Relaxed structures from a DFT study of the reaction BH3(g) + H* → BH2* + H2(g) (exchange with a surface group; the two bonds swap partners) at a surface Si atom on H-covered Si(001)-2×1, strained by −3.0% in its plane

They can include metastable forms and reference structures, such as a clean host or a free molecule. Learned potentials proposed many of the starting structures, and made any amorphous part.

A slab (BH49Si112), relaxed in r2SCAN+rVV10 with the first 64 atoms held:
162
Lattice="14.9135 0 0 0 14.9135 0 0 0 25" pbc="T T F"
H 1.864 0.753 6
H 5.593 0.753 6
H 9.321 0.753 6
H 13.049 0.753 6
H 1.864 2.975 6
H 5.593 2.975 6
H 9.321 2.975 6
H 13.049 2.975 6
H 1.864 4.482 6
H 5.593 4.482 6
H 9.321 4.482 6
H 13.049 4.482 6
H 1.864 6.704 6
H 5.593 6.704 6
H 9.321 6.704 6
H 13.049 6.704 6
H 1.864 8.21 6
H 5.593 8.21 6
H 9.321 8.21 6
H 13.049 8.21 6
H 1.864 10.432 6
H 5.593 10.432 6
H 9.321 10.432 6
H 13.049 10.432 6
H 1.864 11.938 6
H 5.593 11.938 6
H 9.321 11.938 6
H 13.049 11.938 6
H 1.864 14.16 6
H 5.593 14.16 6
H 9.321 14.16 6
H 13.049 14.16 6
Si 1.864 1.864 6.993
Si 5.593 1.864 6.993
Si 9.321 1.864 6.993
Si 13.049 1.864 6.993
Si 1.864 5.593 6.993
Si 5.593 5.593 6.993
Si 9.321 5.593 6.993
Si 13.049 5.593 6.993
Si 1.864 9.321 6.993
Si 5.593 9.321 6.993
Si 9.321 9.321 6.993
Si 13.049 9.321 6.993
Si 1.864 13.049 6.993
Si 5.593 13.049 6.993
Si 9.321 13.049 6.993
Si 13.049 13.049 6.993
Si 0 1.864 8.38
Si 3.728 1.864 8.38
Si 7.457 1.864 8.38
Si 11.185 1.864 8.38
Si 0 5.593 8.38
Si 3.728 5.593 8.38
Si 7.457 5.593 8.38
Si 11.185 5.593 8.38
Si 0 9.321 8.38
Si 3.728 9.321 8.38
Si 7.457 9.321 8.38
Si 11.185 9.321 8.38
Si 0 13.049 8.38
Si 3.728 13.049 8.38
Si 7.457 13.049 8.38
Si 11.185 13.049 8.38
Si 3.762 0 9.769
Si 7.426 0 9.768
Si 11.218 0 9.768
Si 14.881 0 9.768
Si 3.756 3.727 9.764
Si 7.434 3.73 9.771
Si 11.212 3.731 9.773
Si 14.884 3.726 9.763
Si 3.754 7.457 9.765
Si 7.423 7.457 9.765
Si 11.218 7.457 9.77
Si 14.878 7.457 9.767
Si 3.756 11.187 9.764
Si 7.434 11.184 9.771
Si 11.212 11.182 9.773
Si 14.884 11.187 9.764
Si 1.865 0 11.081
Si 9.322 0 11.082
Si 1.863 3.727 11.081
Si 9.322 3.743 11.105
Si 1.86 7.457 11.082
Si 9.316 7.457 11.082
Si 1.863 11.187 11.081
Si 9.321 11.17 11.106
Si 5.594 0 11.231
Si 13.05 0 11.23
Si 5.59 3.716 11.217
Si 13.054 3.723 11.221
Si 5.59 7.457 11.22
Si 13.05 7.457 11.233
Si 5.59 11.197 11.217
Si 13.054 11.191 11.221
Si 1.864 1.864 12.435
Si 9.323 1.864 12.439
Si 1.861 5.591 12.433
Si 1.86 9.322 12.433
Si 1.864 13.05 12.435
Si 9.323 13.049 12.439
Si 9.337 5.622 12.467
Si 9.336 9.292 12.467
Si 5.578 5.583 12.626
Si 13.052 5.581 12.643
Si 5.577 9.331 12.626
Si 13.051 9.332 12.643
Si 5.595 1.864 12.656
Si 13.049 1.864 12.652
Si 13.048 13.049 12.653
Si 5.595 13.05 12.656
Si 0.09 1.864 13.939
Si 3.639 1.864 13.939
Si 7.55 1.866 13.944
Si 11.097 1.868 13.943
Si 0.088 5.592 13.938
Si 3.639 5.588 13.931
Si 7.511 5.568 13.937
Si 0.087 9.322 13.938
Si 3.638 9.326 13.932
Si 7.509 9.346 13.937
Si 0.09 13.049 13.938
Si 3.639 13.05 13.939
Si 7.549 13.048 13.944
Si 11.097 13.045 13.943
Si 11.121 5.61 13.957
Si 11.12 9.303 13.956
Si 0.666 0 15.203
Si 3.062 0 15.204
Si 8.127 0 15.207
Si 10.523 0 15.205
Si 0.666 3.729 15.203
Si 3.062 3.728 15.203
Si 8.132 3.726 15.217
Si 10.526 3.736 15.206
Si 0.674 7.457 15.2
Si 3.073 7.457 15.193
Si 7.96 7.457 15.179
Si 0.666 11.185 15.203
Si 3.062 11.186 15.203
Si 8.132 11.189 15.218
Si 10.526 11.177 15.206
Si 10.892 7.457 15.348
H 12.054 7.458 16.295
H 0.088 -0.001 16.578
H 3.641 0 16.579
H 7.548 0 16.582
H 11.1 0.001 16.58
H 0.089 3.728 16.579
H 3.645 3.733 16.576
H 7.547 3.728 16.588
H 11.098 3.726 16.584
H 0.111 7.456 16.581
H 3.656 7.457 16.567
B 9.216 7.454 16.631
H 0.089 11.185 16.579
H 3.645 11.181 16.576
H 7.547 11.186 16.589
H 11.098 11.187 16.584
H 9.359 6.413 17.218
H 9.36 8.491 17.224
